Relaxed structures from a DFT study of the etch step NF3(g) → 2 F (each on 1 W) + NF (on 1 O) (NF3 breaking its N-F bond) on bare monoclinic WO3(001)

They can include metastable forms and reference structures, such as a clean host or a free molecule. Learned potentials proposed many of the starting structures, and made any amorphous part.

A slab (F3NO96W32), relaxed in r2SCAN+rVV10 with the first 64 atoms held:
132
Lattice="10.4162 0 0 -0.0416 10.4161 0 0 0 30" pbc="T T F"
O 4.424 1.112 6
O 9.318 1.441 6.007
O 9.612 6.32 6
O 4.089 6.649 6.007
W 4.149 1.048 7.661
W 9.277 1.123 7.662
O 8.126 4.812 7.746
O 2.88 4.854 7.699
W 4.048 6.331 7.662
W 9.336 6.256 7.661
O 2.897 10.02 7.746
O 8.067 10.062 7.699
O 2.665 2.281 7.782
O 5.561 5.127 7.781
O 7.852 7.489 7.782
O 0.332 10.335 7.781
O 7.856 2.3 8.171
O 0.109 2.528 8.24
O 5.28 2.561 8.194
O 0.368 5.108 8.168
O 2.628 7.508 8.171
O 5.297 7.737 8.24
O 0.051 7.769 8.194
O 5.555 10.316 8.168
W 1.564 3.659 8.407
W 6.673 3.763 8.408
W 6.751 8.867 8.407
W 1.444 8.971 8.408
O 9.296 0.739 9.964
O 3.805 1.02 9.976
O 4.067 5.947 9.964
O 8.992 6.228 9.976
O 1.916 3.687 10.095
O 6.723 4.072 10.104
O 7.103 8.895 10.095
O 1.494 9.28 10.104
W 4.215 0.994 11.665
W 9.344 1.102 11.664
O 0.459 2.131 11.727
O 5.624 2.179 11.666
O 8.207 2.538 11.728
O 0.05 4.708 11.725
W 9.402 6.202 11.665
W 4.115 6.31 11.664
O 5.646 7.339 11.727
O 0.395 7.387 11.666
O 2.979 7.746 11.728
O 5.237 9.916 11.725
O 3.039 2.491 12.233
O 5.211 4.751 12.222
O 2.626 5.152 12.223
O 8.226 7.699 12.233
O -0.018 9.959 12.222
O 7.813 10.36 12.223
W 1.601 3.622 12.293
W 6.707 3.693 12.293
O 7.883 5.107 12.284
W 6.788 8.83 12.293
W 1.478 8.902 12.293
O 2.654 10.315 12.284
O 4.554 1.029 13.857
O 9.432 1.367 13.868
O 9.741 6.237 13.857
O 4.203 6.575 13.868
O 6.734 3.258 13.978
O 1.207 3.593 13.989
O 1.507 8.465 13.977
O 6.392 8.8 13.988
W 9.337 6.196 15.55
W 9.463 0.925 15.55
W 4.151 0.989 15.551
O 2.723 2.134 15.616
O 3.068 4.723 15.572
O 8.32 4.673 15.612
O 5.739 5.091 15.641
W 4.233 6.139 15.556
O 7.908 7.341 15.617
O 3.092 9.883 15.617
O 8.255 9.926 15.556
O 0.514 10.297 15.628
O 7.964 2.083 16.103
O 5.292 2.495 16.126
O 0.486 5.13 16.114
O 2.735 7.299 16.105
O 0.063 7.703 16.125
O 5.677 10.342 16.113
O 0.128 2.448 16.173
W 6.818 3.514 16.18
W 1.538 3.624 16.179
O 5.318 7.663 16.174
W 1.586 8.725 16.183
W 6.728 8.836 16.18
O 9.448 0.557 17.729
O 9.029 6.131 17.748
O 3.843 0.92 17.751
O 4.218 5.816 17.759
O 1.938 3.594 17.87
O 6.893 3.867 17.882
O 7.134 8.817 17.872
O 1.65 9.084 17.884
W 9.506 0.856 19.427
W 4.187 0.956 19.441
W 9.374 6.166 19.438
W 4.282 6.073 19.468
O 5.664 2.058 19.61
O 0.429 7.28 19.606
O 0.489 2.045 19.655
O 8.337 2.334 19.684
O 0.135 4.703 19.692
O 5.691 7.259 19.67
O 3.097 7.547 19.71
O 5.328 9.906 19.698
O 5.368 4.656 20.01
O 0.134 9.895 20.046
O 3.106 2.349 20.055
O 2.791 5.021 20.059
O 8.04 4.991 20.148
O 8.297 7.564 20.056
O 7.994 10.248 20.088
W 6.9 3.486 20.171
W 1.606 3.573 20.174
W 1.662 8.7 20.181
W 6.804 8.791 20.181
O 2.816 10.194 20.156
O 6.839 3.19 21.831
O 1.358 3.512 21.843
O 1.584 8.4 21.839
O 6.56 8.733 21.85
N 4.423 6.263 22.11
F 5.675 5.996 22.59
F 4.11 7.449 22.699
F 3.64 5.366 22.779

A slab (F3NO96W32), relaxed in r2SCAN+rVV10 with the first 64 atoms held:
132
Lattice="10.4162 0 0 -0.0416 10.4161 0 0 0 30" pbc="T T F"
O 4.424 1.112 6
O 9.318 1.441 6.007
O 9.612 6.32 6
O 4.089 6.649 6.007
W 4.149 1.048 7.661
W 9.277 1.123 7.662
O 8.126 4.812 7.746
O 2.88 4.854 7.699
W 4.048 6.331 7.662
W 9.336 6.256 7.661
O 2.897 10.02 7.746
O 8.067 10.062 7.699
O 2.665 2.281 7.782
O 5.561 5.127 7.781
O 7.852 7.489 7.782
O 0.332 10.335 7.781
O 7.856 2.3 8.171
O 0.109 2.528 8.24
O 5.28 2.561 8.194
O 0.368 5.108 8.168
O 2.628 7.508 8.171
O 5.297 7.737 8.24
O 0.051 7.769 8.194
O 5.555 10.316 8.168
W 1.564 3.659 8.407
W 6.673 3.763 8.408
W 6.751 8.867 8.407
W 1.444 8.971 8.408
O 9.296 0.739 9.964
O 3.805 1.02 9.976
O 4.067 5.947 9.964
O 8.992 6.228 9.976
O 1.916 3.687 10.095
O 6.723 4.072 10.104
O 7.103 8.895 10.095
O 1.494 9.28 10.104
W 4.215 0.994 11.665
W 9.344 1.102 11.664
O 0.459 2.131 11.727
O 5.624 2.179 11.666
O 8.207 2.538 11.728
O 0.05 4.708 11.725
W 9.402 6.202 11.665
W 4.115 6.31 11.664
O 5.646 7.339 11.727
O 0.395 7.387 11.666
O 2.979 7.746 11.728
O 5.237 9.916 11.725
O 3.039 2.491 12.233
O 5.211 4.751 12.222
O 2.626 5.152 12.223
O 8.226 7.699 12.233
O -0.018 9.959 12.222
O 7.813 10.36 12.223
W 1.601 3.622 12.293
W 6.707 3.693 12.293
O 7.883 5.107 12.284
W 6.788 8.83 12.293
W 1.478 8.902 12.293
O 2.654 10.315 12.284
O 4.554 1.029 13.857
O 9.432 1.367 13.868
O 9.741 6.237 13.857
O 4.203 6.575 13.868
O 6.74 3.258 13.978
O 1.206 3.587 13.988
O 1.51 8.465 13.977
O 6.394 8.794 13.989
W 4.156 0.988 15.55
W 9.462 0.923 15.551
O 2.722 2.13 15.617
O 3.071 4.716 15.557
O 8.326 4.676 15.63
O 5.743 5.091 15.632
W 4.233 6.132 15.551
W 9.349 6.197 15.556
O 7.916 7.338 15.634
O 3.094 9.88 15.615
O 8.255 9.926 15.555
O 0.515 10.299 15.632
O 7.967 2.087 16.109
O 5.294 2.495 16.116
O 0.499 5.13 16.103
O 2.739 7.295 16.11
O 0.07 7.706 16.119
O 5.678 10.337 16.105
O 0.131 2.447 16.184
W 6.82 3.516 16.179
W 1.542 3.619 16.179
O 5.319 7.655 16.182
W 1.594 8.726 16.183
W 6.728 8.829 16.179
O 9.439 0.551 17.735
O 3.853 0.922 17.736
O 4.207 5.768 17.742
O 9.097 6.135 17.772
O 1.951 3.608 17.871
O 6.869 3.869 17.881
O 7.129 8.824 17.871
O 1.655 9.082 17.886
W 9.505 0.859 19.431
W 4.201 0.953 19.425
W 4.272 6.064 19.441
W 9.4 6.162 19.475
O 0.495 2.045 19.633
O 5.666 2.071 19.606
O 8.335 2.334 19.688
O 0.153 4.692 19.703
O 0.441 7.294 19.652
O 5.666 7.257 19.654
O 3.098 7.543 19.71
O 5.333 9.913 19.68
O 3.122 2.356 20.041
O 8.279 7.569 20.025
O 5.357 4.683 20.056
O 2.8 5.033 20.11
O 8.022 4.988 20.102
O 0.14 9.902 20.057
O 2.822 10.211 20.137
O 7.993 10.244 20.1
W 6.893 3.491 20.17
W 1.625 3.559 20.176
W 1.676 8.716 20.191
W 6.806 8.782 20.174
O 6.858 3.2 21.833
O 1.358 3.452 21.839
O 6.542 8.702 21.839
O 1.639 8.455 21.857
N 9.675 6.117 22.138
F 0.525 6.038 22.632
F 9.042 5.072 22.751
F 9.16 7.21 22.778

A slab (F3NO96W32), relaxed in r2SCAN+rVV10 with the first 64 atoms held:
132
Lattice="10.4162 0 0 -0.0416 10.4161 0 0 0 30" pbc="T T F"
O 4.424 1.112 6
O 9.318 1.441 6.007
O 9.612 6.32 6
O 4.089 6.649 6.007
W 4.149 1.048 7.661
W 9.277 1.123 7.662
O 8.126 4.812 7.746
O 2.88 4.854 7.699
W 4.048 6.331 7.662
W 9.336 6.256 7.661
O 2.897 10.02 7.746
O 8.067 10.062 7.699
O 2.665 2.281 7.782
O 5.561 5.127 7.781
O 7.852 7.489 7.782
O 0.332 10.335 7.781
O 7.856 2.3 8.171
O 0.109 2.528 8.24
O 5.28 2.561 8.194
O 0.368 5.108 8.168
O 2.628 7.508 8.171
O 5.297 7.737 8.24
O 0.051 7.769 8.194
O 5.555 10.316 8.168
W 1.564 3.659 8.407
W 6.673 3.763 8.408
W 6.751 8.867 8.407
W 1.444 8.971 8.408
O 9.296 0.739 9.964
O 3.805 1.02 9.976
O 4.067 5.947 9.964
O 8.992 6.228 9.976
O 1.916 3.687 10.095
O 6.723 4.072 10.104
O 7.103 8.895 10.095
O 1.494 9.28 10.104
W 4.215 0.994 11.665
W 9.344 1.102 11.664
O 0.459 2.131 11.727
O 5.624 2.179 11.666
O 8.207 2.538 11.728
O 0.05 4.708 11.725
W 9.402 6.202 11.665
W 4.115 6.31 11.664
O 5.646 7.339 11.727
O 0.395 7.387 11.666
O 2.979 7.746 11.728
O 5.237 9.916 11.725
O 3.039 2.491 12.233
O 5.211 4.751 12.222
O 2.626 5.152 12.223
O 8.226 7.699 12.233
O -0.018 9.959 12.222
O 7.813 10.36 12.223
W 1.601 3.622 12.293
W 6.707 3.693 12.293
O 7.883 5.107 12.284
W 6.788 8.83 12.293
W 1.478 8.902 12.293
O 2.654 10.315 12.284
O 4.554 1.029 13.857
O 9.432 1.367 13.868
O 9.741 6.237 13.857
O 4.203 6.575 13.868
O 6.74 3.254 13.977
O 1.202 3.589 13.988
O 1.511 8.462 13.977
O 6.39 8.797 13.987
W 9.464 0.92 15.55
W 4.153 0.99 15.55
W 4.235 6.128 15.55
O 2.721 2.13 15.609
O 3.065 4.718 15.553
O 8.322 4.675 15.621
O 5.743 5.086 15.623
W 9.342 6.199 15.554
O 7.913 7.343 15.618
O 3.094 9.881 15.614
O 8.251 9.928 15.553
O 0.512 10.293 15.623
O 7.968 2.086 16.114
O 5.294 2.493 16.119
O 0.489 5.126 16.118
O 2.742 7.293 16.115
O 0.071 7.701 16.124
O 5.673 10.337 16.111
O 0.131 2.442 16.183
W 6.822 3.513 16.18
W 1.539 3.619 16.176
O 5.32 7.651 16.181
W 1.596 8.723 16.181
W 6.725 8.831 16.178
O 9.445 0.538 17.733
O 3.843 0.929 17.749
O 4.223 5.75 17.733
O 9.04 6.143 17.75
O 1.964 3.591 17.863
O 6.87 3.873 17.881
O 7.129 8.823 17.869
O 1.66 9.096 17.879
W 9.505 0.845 19.43
W 4.187 0.961 19.439
W 4.279 6.058 19.43
W 9.394 6.172 19.44
O 0.478 2.043 19.644
O 5.643 2.086 19.616
O 0.158 4.693 19.607
O 0.435 7.299 19.566
O 5.663 7.264 19.642
O 8.319 2.317 19.673
O 3.096 7.528 19.679
O 5.335 9.924 19.691
O 8.275 7.56 20.021
O 3.087 2.339 20.068
O 5.373 4.693 20.064
O 2.808 5.022 20.092
O 8.05 4.975 20.118
O 0.143 9.892 20.055
O 7.997 10.234 20.109
W 6.905 3.491 20.171
W 1.602 3.578 20.159
W 1.676 8.697 20.172
W 6.798 8.781 20.176
O 2.826 10.187 20.155
O 6.875 3.196 21.834
O 1.292 3.538 21.82
O 1.615 8.374 21.827
O 6.535 8.689 21.841
F 9.905 6.19 21.923
N 9.201 5.19 22.735
F 8.065 5.873 23.035
F 9.909 5.273 23.881
